Relaxed structures: Ga6IrTeSe

The Se and Te atoms of Ga6IrTeSe were arranged in different patterns on the sites that they share. All patterns used one cell of 18 atoms with 4 of these sites, and the atoms and the lattice relaxed.

Ga6IrTeSe (P-62c), relaxed in PBEsol (GPAW):
{"group": "P-62c", "cell": {"a": 6.942, "c": 8.449}, "sites": [["Ga", "6g", 0, 0.63, 0], ["Ga", "6h", 0.0171, 0.2371, 0.75], ["Ir", "2a", 0, 0, 0], ["Se", "2d", "1/3", "2/3", 0.75], ["Te", "2c", "1/3", "2/3", 0.25]]}

Ga6IrTeSe (P-6), relaxed in r2SCAN (VASP):
{"group": "P-6", "cell": {"a": 6.995, "c": 4.282}, "sites": [["Ga", "3j", 0.3671, 0.3631, 0], ["Ga", "3k", 0.2326, 0.0124, 0.5], ["Ir", "1a", 0, 0, 0], ["Se", "1f", "2/3", "1/3", 0.5], ["Te", "1d", "1/3", "2/3", 0.5]]}

Ga6IrTeSe (P-6), relaxed in PBEsol (GPAW):
{"group": "P-6", "cell": {"a": 6.953, "c": 4.212}, "sites": [["Ga", "3j", 0.375, 0.3654, 0], ["Ga", "3k", 0.2338, 0.0102, 0.5], ["Ir", "1a", 0, 0, 0], ["Se", "1f", "2/3", "1/3", 0.5], ["Te", "1d", "1/3", "2/3", 0.5]]}

Ga6IrTeSe (P-62m), relaxed in PBEsol (GPAW):
{"group": "P-62m", "cell": {"a": 6.954, "c": 8.42}, "sites": [["Ga", "3f", 0, 0.2351, 0], ["Ga", "3g", 0, 0.2229, 0.5], ["Ga", "6i", 0, 0.6295, 0.2402], ["Ir", "2e", 0, 0, 0.2468], ["Se", "2c", "1/3", "2/3", 0], ["Te", "2d", "1/3", "2/3", 0.5]]}
